Relaxed structures: R3m Ga3PO7(11-20) on Fm-3m ScN(100)

2 cells of Ga3PO7(11-20) on 6 of ScN(100), with [1-102] along [011]; the film is strained by +0.3% and −1.1% in the plane and +0.6% along its normal. The learned potential PET-MAD placed the film on the substrate, for up to three pairs of terminations. DFT then relaxed up to 6 Å on each side of the interface, with the rest of the substrate held and the rest of the film rigid, and the same atoms of each slab alone.

The interface (30 Ga, 60 N, 70 O, 10 P and 60 Sc atoms), relaxed in r2SCAN+rVV10:
230
Lattice="-6.3688 0 0 -3.1844 -9.5532 0 0 0 56" pbc="T T F"
N -6.369 -6.37 7.449
N -3.184 -6.37 7.449
N -6.369 -3.186 7.449
N -3.184 -3.186 7.449
N -6.369 -0.002 7.449
N -3.184 -0.002 7.449
Sc -7.961 -7.963 7.477
Sc -4.777 -7.963 7.477
Sc -4.777 -4.778 7.477
Sc -1.592 -4.778 7.477
Sc -4.777 -1.594 7.477
Sc -1.592 -1.594 7.477
N -7.962 -7.962 9.634
N -4.778 -7.962 9.634
Sc -6.366 -6.369 9.65
Sc -3.182 -6.369 9.65
N -4.778 -4.778 9.634
N -1.594 -4.778 9.634
Sc -6.366 -3.184 9.65
Sc -3.182 -3.184 9.65
N -4.778 -1.593 9.634
N -1.594 -1.593 9.634
Sc -6.366 0 9.65
Sc -3.182 0 9.65
Sc -7.961 -7.961 11.869
Sc -4.777 -7.961 11.869
N -6.369 -6.369 11.869
N -3.184 -6.369 11.869
Sc -4.777 -4.777 11.869
Sc -1.592 -4.777 11.869
N -6.369 -3.184 11.869
N -3.184 -3.184 11.869
Sc -4.777 -1.592 11.869
Sc -1.592 -1.592 11.869
N -3.184 0 11.869
N 0 0 11.869
N -7.961 -7.961 14.121
N -4.777 -7.961 14.121
Sc -6.369 -6.369 14.121
Sc -3.184 -6.369 14.121
N -4.777 -4.777 14.121
N -1.592 -4.777 14.121
Sc -6.369 -3.184 14.121
Sc -3.184 -3.184 14.121
N -4.777 -1.592 14.121
N -1.592 -1.592 14.121
Sc -3.184 0 14.121
Sc 0 0 14.121
Sc -7.961 -7.961 16.373
Sc -4.777 -7.961 16.373
N -6.369 -6.369 16.373
N -3.184 -6.369 16.373
Sc -4.777 -4.777 16.373
Sc -1.592 -4.777 16.373
N -6.369 -3.184 16.373
N -3.184 -3.184 16.373
Sc -4.777 -1.592 16.373
Sc -1.592 -1.592 16.373
N -3.184 0 16.373
N 0 0 16.373
N -7.961 -7.961 18.624
N -4.777 -7.961 18.624
Sc -6.369 -6.369 18.624
Sc -3.184 -6.369 18.624
N -4.777 -4.777 18.624
N -1.592 -4.777 18.624
Sc -6.369 -3.184 18.624
Sc -3.184 -3.184 18.624
N -4.777 -1.592 18.624
N -1.592 -1.592 18.624
Sc -3.184 0 18.624
Sc 0 0 18.624
Sc -7.961 -7.961 20.876
Sc -4.777 -7.961 20.876
N -6.369 -6.369 20.876
N -3.184 -6.369 20.876
Sc -4.777 -4.777 20.876
Sc -1.592 -4.777 20.876
N -6.369 -3.184 20.876
N -3.184 -3.184 20.876
Sc -4.777 -1.592 20.876
Sc -1.592 -1.592 20.876
N -3.184 0 20.876
N 0 0 20.876
N -7.959 -7.969 23.085
N -4.776 -7.969 23.149
Sc -6.371 -6.368 23.119
Sc -3.18 -6.368 23.101
N -4.775 -4.775 23.086
N -1.595 -4.774 23.112
Sc -6.373 -3.177 23.108
Sc -3.185 -3.183 23.127
N -1.59 -1.589 23.099
Sc -6.366 -0.002 23.131
Sc -3.185 -0.004 23.108
N -4.779 -1.583 23.152
Sc -4.785 -7.951 25.32
N -6.354 -6.381 25.32
Sc -7.953 -4.776 25.315
N -3.207 -3.165 25.345
N -3.189 -9.542 25.389
Sc -7.938 -7.974 25.374
N -3.194 -6.379 25.358
Sc -4.788 -4.781 25.357
N -6.363 -3.175 25.375
Sc -4.768 -1.602 25.355
Sc -1.604 -1.572 25.402
N -3.171 -0.003 25.428
N -7.923 -7.943 27.45
Sc -3.128 -6.312 27.464
N -4.789 -4.825 27.468
N -1.611 -4.769 27.479
Sc -6.429 -3.229 27.509
N -1.567 -1.607 27.528
Sc -9.514 -9.536 27.685
Sc -6.359 -9.544 27.661
Sc -6.426 -6.319 27.697
Sc -3.141 -3.283 27.661
N -4.835 -1.593 27.762
N -4.791 -7.912 27.855
O -9.262 -8.878 29.715
Ga -4.396 -7.727 29.704
O -3.669 -3.381 29.692
Ga -4.683 -1.88 29.654
O -6.661 -6.319 29.812
O -3.19 -0.653 29.906
O -4.127 -6.402 30.972
P -6.925 -5.476 31.057
O -1.928 -4.858 31.127
Ga -3.791 -4.569 31.071
O -5.893 -4.302 31.132
O -5.817 -1.655 31.109
O -4.925 -8.759 31.241
Ga -8.98 -9.376 31.449
P -2.787 -0.339 31.364
O -7.199 -9.334 32.042
O -2.14 -1.449 32.16
O -6.653 -6.344 32.319
O -4.03 -3.451 32.59
Ga -5.821 -2.86 32.597
O -2.801 -8.103 32.741
Ga -4.509 -7.28 32.664
Ga -7.534 -7.543 33.534
O -7.31 -3.494 33.537
Ga -2.643 -2.713 33.539
O -5.73 -8.135 33.739
O -3.79 -6.008 33.767
O -5.47 -1.371 33.811
Ga -5.615 -9.359 35.08
O -3.754 -9.342 35.082
O -7.696 -8.966 35.08
O -7.574 -6.411 35.081
P -4.035 -5.312 35.082
Ga -7.208 -4.582 35.08
O -5.346 -4.565 35.082
O -2.92 -4.189 35.08
O -2.797 -1.634 35.081
P -5.627 -0.536 35.082
O -3.815 -6.119 36.343
O -5.407 -1.343 36.343
O -5.755 -8.242 36.596
Ga -7.489 -7.498 36.626
O -7.347 -3.466 36.596
Ga -2.712 -2.721 36.626
O -8.939 -8.239 37.535
Ga -4.305 -7.499 37.505
O -4.162 -3.463 37.535
Ga -5.897 -2.722 37.505
O -7.002 -6.125 37.794
O -2.225 -1.349 37.794
Ga -8.8 -9.359 39.049
O -4.512 -8.966 39.049
Ga -4.023 -4.582 39.049
O -6.104 -4.189 39.049
O -6.938 -9.342 39.051
O -4.389 -6.411 39.05
P -7.22 -5.312 39.051
O -2.162 -4.565 39.051
O -5.981 -1.634 39.05
P -2.443 -0.536 39.051
O -6.999 -6.119 40.313
O -2.223 -1.343 40.313
O -8.939 -8.242 40.565
Ga -4.304 -7.498 40.595
O -4.162 -3.466 40.565
Ga -5.896 -2.721 40.595
O -5.754 -8.239 41.504
Ga -7.489 -7.499 41.474
O -7.346 -3.463 41.504
Ga -2.713 -2.722 41.474
O -3.818 -6.125 41.764
O -5.41 -1.349 41.764
Ga -5.615 -9.359 43.019
O -3.754 -9.342 43.021
O -7.696 -8.966 43.018
O -7.574 -6.411 43.02
P -4.035 -5.312 43.021
Ga -7.208 -4.582 43.019
O -5.346 -4.565 43.021
O -2.92 -4.189 43.018
O -2.797 -1.634 43.02
P -5.627 -0.536 43.021
O -3.738 -6.161 44.23
O -5.33 -1.385 44.23
O -5.778 -8.189 44.495
O -7.37 -3.412 44.495
Ga -7.544 -7.501 44.591
Ga -2.768 -2.725 44.591
Ga -4.275 -7.516 45.361
Ga -5.867 -2.74 45.361
O -8.95 -8.337 45.582
O -4.173 -3.561 45.582
O -7.351 -6.182 45.884
O -2.574 -1.406 45.884
O -4.451 -6.264 46.752
O -6.043 -1.487 46.752
O -5.01 -8.941 46.978
O -6.602 -4.164 46.978
Ga -8.796 -9.255 47.271
P -7.302 -5.548 47.271
Ga -4.02 -4.478 47.271
P -2.526 -0.771 47.271
O -2.299 -5.122 47.842
O -3.892 -0.345 47.842
Ga -4.785 -7.436 48.126
Ga -6.378 -2.659 48.126
O -6.532 -6.437 48.293
O -1.755 -1.66 48.293
O -3.191 -8.224 48.608
O -4.783 -3.447 48.608

The strained slab of R3m Ga3PO7(11-20) alone (30 Ga, 70 O and 10 P atoms), relaxed in r2SCAN+rVV10:
110
Lattice="-6.3688 0 0 -3.1844 -9.5532 0 0 0 33.6" pbc="T T F"
O -3.041 -8.155 7.23
O -4.003 -3.794 7.216
O -6.213 -6.37 7.591
Ga -4.573 -7.29 7.664
Ga -4.466 -2.235 7.808
O -2.95 -1.156 7.783
O -1.839 -5.032 8.298
P -6.827 -5.477 8.738
Ga -8.985 -9.083 8.782
Ga -3.578 -4.608 8.803
O -5.795 -1.476 8.793
O -4.781 -8.837 8.882
O -5.978 -4.21 8.992
O -4.128 -6.298 9.137
P -2.733 -0.323 9.061
O -7.157 -9.033 9.27
O -6.879 -6.239 10.071
O -3.952 -3.314 10.181
O -2.247 -1.164 10.227
Ga -5.854 -2.769 10.34
O -9.097 -8.24 10.484
Ga -4.367 -7.413 10.601
Ga -7.556 -7.5 11.278
O -7.332 -3.443 11.309
Ga -2.658 -2.643 11.331
O -5.779 -8.156 11.455
O -3.733 -6.041 11.615
O -5.422 -1.379 11.617
Ga -5.614 -9.334 12.868
O -3.752 -9.317 12.87
O -7.695 -8.941 12.867
O -7.572 -6.386 12.869
P -4.034 -5.287 12.87
Ga -7.206 -4.558 12.868
O -5.344 -4.54 12.87
O -2.918 -4.164 12.867
O -2.796 -1.609 12.869
P -5.626 -0.511 12.87
O -3.813 -6.095 14.131
O -5.406 -1.318 14.131
O -5.753 -8.218 14.384
Ga -7.487 -7.473 14.414
O -7.345 -3.441 14.384
Ga -2.711 -2.696 14.414
O -8.937 -8.215 15.323
Ga -4.304 -7.474 15.293
O -4.161 -3.438 15.323
Ga -5.896 -2.697 15.293
O -7.001 -6.101 15.582
O -2.224 -1.324 15.582
Ga -8.798 -9.334 16.837
O -6.937 -9.317 16.839
O -4.51 -8.941 16.837
O -4.388 -6.386 16.838
P -7.218 -5.287 16.84
Ga -4.022 -4.558 16.837
O -2.16 -4.54 16.839
O -6.103 -4.164 16.837
O -5.98 -1.609 16.838
P -2.441 -0.511 16.84
O -6.998 -6.095 18.101
O -2.221 -1.318 18.101
O -8.938 -8.218 18.353
Ga -4.303 -7.473 18.383
O -4.161 -3.441 18.353
Ga -5.895 -2.696 18.383
O -5.753 -8.215 19.292
Ga -7.488 -7.474 19.262
O -7.345 -3.438 19.292
Ga -2.711 -2.697 19.262
O -3.816 -6.101 19.552
O -5.408 -1.324 19.552
Ga -5.614 -9.334 20.807
O -3.752 -9.317 20.809
O -7.695 -8.941 20.806
O -7.572 -6.386 20.808
P -4.034 -5.287 20.809
Ga -7.206 -4.558 20.807
O -5.344 -4.54 20.809
O -2.918 -4.164 20.806
O -2.796 -1.609 20.808
P -5.626 -0.511 20.809
O -3.736 -6.136 22.018
O -5.329 -1.36 22.018
O -5.777 -8.164 22.284
O -7.369 -3.387 22.284
Ga -7.543 -7.477 22.379
Ga -2.766 -2.7 22.379
Ga -4.274 -7.491 23.149
Ga -5.866 -2.715 23.149
O -8.948 -8.312 23.37
O -4.172 -3.536 23.37
O -7.349 -6.157 23.672
O -2.572 -1.381 23.672
O -4.449 -6.239 24.54
O -6.041 -1.462 24.54
O -5.008 -8.916 24.766
O -6.6 -4.139 24.766
Ga -8.795 -9.23 25.059
P -7.301 -5.523 25.059
Ga -4.018 -4.453 25.059
P -2.524 -0.746 25.059
O -2.298 -5.097 25.63
O -3.89 -0.32 25.63
Ga -4.784 -7.411 25.914
Ga -6.376 -2.635 25.914
O -6.53 -6.412 26.081
O -1.754 -1.635 26.081
O -3.189 -8.199 26.396
O -4.781 -3.423 26.396

The interface (30 Ga, 60 N, 70 O, 10 P and 60 Sc atoms), relaxed in r2SCAN+rVV10:
230
Lattice="-6.3688 0 0 -3.1844 -9.5532 0 0 0 56" pbc="T T F"
N -6.369 -6.37 7.449
N -3.184 -6.37 7.449
N -6.369 -3.186 7.449
N -3.184 -3.186 7.449
N -6.369 -0.002 7.449
N -3.184 -0.002 7.449
Sc -7.961 -7.963 7.476
Sc -4.777 -7.963 7.476
Sc -4.777 -4.778 7.476
Sc -1.592 -4.778 7.476
Sc -4.777 -1.594 7.476
Sc -1.592 -1.594 7.476
N -7.962 -7.962 9.633
N -4.778 -7.962 9.633
Sc -6.366 -6.369 9.649
Sc -3.182 -6.369 9.649
N -4.778 -4.778 9.633
N -1.594 -4.778 9.633
Sc -6.366 -3.184 9.649
Sc -3.182 -3.184 9.649
N -4.778 -1.593 9.633
N -1.594 -1.593 9.633
Sc -6.366 0 9.649
Sc -3.182 0 9.649
Sc -7.961 -7.961 11.868
Sc -4.777 -7.961 11.868
N -6.369 -6.369 11.868
N -3.184 -6.369 11.868
Sc -4.777 -4.777 11.868
Sc -1.592 -4.777 11.868
N -6.369 -3.184 11.868
N -3.184 -3.184 11.868
Sc -4.777 -1.592 11.868
Sc -1.592 -1.592 11.868
N -3.184 0 11.868
N 0 0 11.868
N -7.961 -7.961 14.12
N -4.777 -7.961 14.12
Sc -6.369 -6.369 14.12
Sc -3.184 -6.369 14.12
N -4.777 -4.777 14.12
N -1.592 -4.777 14.12
Sc -6.369 -3.184 14.12
Sc -3.184 -3.184 14.12
N -4.777 -1.592 14.12
N -1.592 -1.592 14.12
Sc -3.184 0 14.12
Sc 0 0 14.12
Sc -7.961 -7.961 16.372
Sc -4.777 -7.961 16.372
N -6.369 -6.369 16.372
N -3.184 -6.369 16.372
Sc -4.777 -4.777 16.372
Sc -1.592 -4.777 16.372
N -6.369 -3.184 16.372
N -3.184 -3.184 16.372
Sc -4.777 -1.592 16.372
Sc -1.592 -1.592 16.372
N -3.184 0 16.372
N 0 0 16.372
N -7.961 -7.961 18.623
N -4.777 -7.961 18.623
Sc -6.369 -6.369 18.623
Sc -3.184 -6.369 18.623
N -4.777 -4.777 18.623
N -1.592 -4.777 18.623
Sc -6.369 -3.184 18.623
Sc -3.184 -3.184 18.623
N -4.777 -1.592 18.623
N -1.592 -1.592 18.623
Sc -3.184 0 18.623
Sc 0 0 18.623
Sc -7.961 -7.961 20.875
Sc -4.777 -7.961 20.875
N -6.369 -6.369 20.875
N -3.184 -6.369 20.875
Sc -4.777 -4.777 20.875
Sc -1.592 -4.777 20.875
N -6.369 -3.184 20.875
N -3.184 -3.184 20.875
Sc -4.777 -1.592 20.875
Sc -1.592 -1.592 20.875
N -3.184 0 20.875
N 0 0 20.875
Sc -3.188 -9.551 23.113
Sc -6.366 -9.55 23.105
N -7.957 -7.956 23.145
N -4.78 -7.952 23.088
Sc -6.363 -6.369 23.124
Sc -3.184 -6.367 23.112
N -4.773 -4.783 23.15
N -1.594 -4.776 23.09
Sc -6.37 -3.187 23.108
Sc -3.183 -3.187 23.12
N -4.779 -1.591 23.081
N -1.591 -1.592 23.113
N -3.179 -9.53 25.329
Sc -7.965 -7.976 25.317
N -3.197 -3.182 25.346
Sc -4.787 -1.583 25.348
Sc -1.592 -1.58 25.312
N -6.377 -9.539 25.358
Sc -4.766 -7.949 25.388
N -6.37 -6.365 25.387
N -3.167 -6.388 25.402
Sc -7.953 -4.797 25.379
Sc -4.77 -4.775 25.352
N -6.36 -3.194 25.375
N -4.779 -1.563 27.44
N -4.808 -7.944 27.499
N -1.644 -4.727 27.464
Sc -6.442 -3.114 27.534
Sc -3.143 -3.121 27.55
N -1.595 -1.594 27.489
Sc -3.165 -0.049 27.522
Sc -3.151 -6.37 27.632
Sc -0.065 -0.062 27.645
Sc -6.366 -6.41 27.689
N -4.671 -4.742 27.685
N -7.888 -8.035 27.874
O -6.44 -5.558 29.605
Ga -4.904 -4.615 29.552
O -3.293 -9.533 29.742
Ga -8.147 -8.416 29.808
O -3.052 -6.866 29.828
O -4.717 -2.831 29.966
O -3.814 -0.591 30.716
O -1.758 -2.62 30.78
Ga -1.049 -0.994 30.979
O -7.006 -7.672 31.171
P -3.191 -6.259 31.23
O -4.502 -5.457 31.224
P -4.544 -1.876 31.184
O -2.071 -5.229 31.33
Ga -6.612 -5.859 31.413
O -5.865 -1.537 31.842
O -3.139 -7.281 32.313
O -3.835 -2.603 32.35
O -4.806 -9.415 32.431
Ga -1.935 -3.566 32.401
Ga -6.53 -8.766 32.594
O -6.433 -4.424 32.554
O -8.001 -9.349 33.53
Ga -3.42 -8.704 33.507
O -3.21 -4.608 33.549
Ga -4.922 -3.866 33.468
O -6.071 -7.245 33.692
O -1.29 -2.475 33.754
O -3.463 -7.562 35.004
P -6.293 -6.464 35.005
O -7.604 -5.717 35.005
Ga -3.097 -5.734 35.003
O -5.178 -5.341 35.003
O -5.055 -2.786 35.004
P -1.517 -1.687 35.005
Ga -4.689 -0.958 35.003
O -2.828 -0.94 35.005
O -0.401 -0.564 35.003
O -6.073 -7.271 36.266
O -1.297 -2.495 36.266
O -8.013 -9.394 36.519
Ga -3.378 -8.649 36.549
O -3.236 -4.618 36.519
Ga -4.97 -3.873 36.549
Ga -6.563 -8.65 37.428
Ga -1.787 -3.874 37.428
O -4.828 -9.391 37.458
O -6.42 -4.615 37.458
O -2.892 -7.277 37.718
O -4.484 -2.5 37.718
O -6.647 -7.562 38.974
P -3.109 -6.464 38.975
Ga -6.282 -5.734 38.972
O -4.42 -5.717 38.975
O -1.994 -5.341 38.972
O -1.871 -2.786 38.974
P -4.701 -1.687 38.975
Ga -1.505 -0.958 38.972
O -6.012 -0.94 38.975
O -3.586 -0.564 38.972
O -2.889 -7.271 40.236
O -4.481 -2.495 40.236
O -4.828 -9.394 40.489
Ga -6.562 -8.649 40.519
O -6.421 -4.618 40.489
Ga -1.786 -3.873 40.519
O -8.012 -9.391 41.427
Ga -3.379 -8.65 41.398
O -3.236 -4.615 41.427
Ga -4.971 -3.874 41.398
O -6.076 -7.277 41.687
O -1.299 -2.5 41.687
O -3.463 -7.562 42.943
P -6.293 -6.464 42.944
O -7.604 -5.717 42.944
Ga -3.097 -5.734 42.942
O -5.178 -5.341 42.942
O -5.055 -2.786 42.943
P -1.517 -1.687 42.944
Ga -4.689 -0.958 42.942
O -2.828 -0.94 42.944
O -0.401 -0.564 42.942
O -6.044 -7.298 44.175
O -1.267 -2.522 44.175
O -8.029 -9.346 44.452
Ga -3.429 -8.686 44.473
O -3.253 -4.569 44.452
Ga -5.021 -3.91 44.473
O -4.816 -9.499 45.399
Ga -6.52 -8.66 45.385
O -6.408 -4.722 45.399
Ga -1.744 -3.884 45.385
O -3.394 -7.276 45.783
O -4.987 -2.499 45.783
O -1.979 -5.45 46.758
O -3.571 -0.674 46.758
O -6.537 -7.67 46.889
P -3.205 -6.304 46.912
Ga -6.508 -5.918 46.907
O -1.761 -2.893 46.889
P -4.797 -1.528 46.912
Ga -1.731 -1.141 46.907
O -4.368 -5.293 47.021
O -5.96 -0.516 47.021
Ga -3.57 -8.797 48.205
Ga -5.162 -4.021 48.205
O -3.104 -7.093 48.268
O -4.697 -2.316 48.268
O -6.412 -5.115 48.607
O -1.635 -0.338 48.607

The strained slab of R3m Ga3PO7(11-20) alone (30 Ga, 70 O and 10 P atoms), relaxed in r2SCAN+rVV10:
110
Lattice="-6.3688 0 0 -3.1844 -9.5532 0 0 0 33.6" pbc="T T F"
O -6.487 -4.993 7.19
O -2.83 -6.894 7.467
O -0.071 -0.051 7.639
Ga -6.529 -3.358 7.763
O -4.898 -2.519 7.818
Ga -8.331 -8.46 8.103
O -1.563 -2.54 8.597
O -6.79 -7.609 8.838
P -3.161 -6.292 8.832
Ga -6.416 -5.795 8.828
O -3.789 -0.484 8.812
Ga -1.006 -0.823 8.965
O -4.536 -5.759 9.055
O -2.09 -5.212 9.089
P -4.574 -1.776 9.125
O -2.872 -7.494 9.822
O -5.845 -1.471 9.916
O -3.779 -2.672 10.096
O -6.393 -4.345 10.166
Ga -1.938 -3.696 10.283
O -4.788 -9.338 10.367
Ga -6.497 -8.624 10.402
Ga -3.338 -8.6 11.309
O -3.232 -4.642 11.348
Ga -4.943 -3.872 11.255
O -7.931 -9.221 11.412
O -6.022 -7.184 11.514
O -1.328 -2.486 11.569
O -3.451 -7.529 12.813
P -6.281 -6.43 12.814
O -7.592 -5.683 12.814
Ga -3.085 -5.7 12.812
O -5.166 -5.307 12.812
O -5.043 -2.752 12.813
P -1.505 -1.653 12.814
Ga -4.677 -0.924 12.812
O -2.815 -0.906 12.814
O -0.389 -0.53 12.812
O -6.061 -7.237 14.075
O -1.284 -2.461 14.075
O -8.001 -9.36 14.328
O -3.224 -4.584 14.328
Ga -3.366 -8.616 14.358
Ga -4.958 -3.839 14.358
Ga -6.551 -8.616 15.237
Ga -1.774 -3.84 15.237
O -4.816 -9.357 15.267
O -6.408 -4.581 15.267
O -2.879 -7.243 15.526
O -4.471 -2.467 15.526
O -6.635 -7.529 16.782
P -3.097 -6.43 16.784
Ga -6.269 -5.7 16.781
O -4.407 -5.683 16.784
O -1.981 -5.307 16.781
O -1.859 -2.752 16.782
P -4.689 -1.653 16.784
O -6 -0.906 16.784
Ga -1.493 -0.924 16.781
O -3.574 -0.53 16.781
O -2.877 -7.237 18.045
O -4.469 -2.461 18.045
O -4.816 -9.36 18.297
Ga -6.55 -8.616 18.327
O -6.408 -4.584 18.297
Ga -1.774 -3.839 18.327
O -8 -9.357 19.236
Ga -3.367 -8.616 19.206
O -3.224 -4.581 19.236
Ga -4.959 -3.84 19.206
O -6.064 -7.243 19.496
O -1.287 -2.467 19.496
O -3.451 -7.529 20.752
P -6.281 -6.43 20.753
O -7.592 -5.683 20.753
Ga -3.085 -5.7 20.751
O -5.166 -5.307 20.751
O -5.043 -2.752 20.752
P -1.505 -1.653 20.753
Ga -4.677 -0.924 20.751
O -2.815 -0.906 20.753
O -0.389 -0.53 20.751
O -6.031 -7.264 21.984
O -1.255 -2.488 21.984
O -8.017 -9.312 22.261
Ga -3.417 -8.652 22.282
O -3.24 -4.535 22.261
Ga -5.009 -3.876 22.282
O -4.803 -9.465 23.208
Ga -6.508 -8.626 23.194
O -6.396 -4.688 23.208
Ga -1.732 -3.85 23.194
O -3.382 -7.242 23.592
O -4.974 -2.465 23.592
O -1.966 -5.417 24.567
O -3.559 -0.64 24.567
O -6.525 -7.636 24.698
P -3.193 -6.271 24.721
Ga -6.496 -5.884 24.715
O -1.749 -2.859 24.698
P -4.785 -1.494 24.721
Ga -1.719 -1.107 24.715
O -4.356 -5.259 24.829
O -5.948 -0.482 24.829
Ga -3.557 -8.763 26.014
Ga -5.15 -3.987 26.014
O -3.092 -7.059 26.077
O -4.684 -2.283 26.077
O -6.4 -5.081 26.416
O -1.623 -0.304 26.416
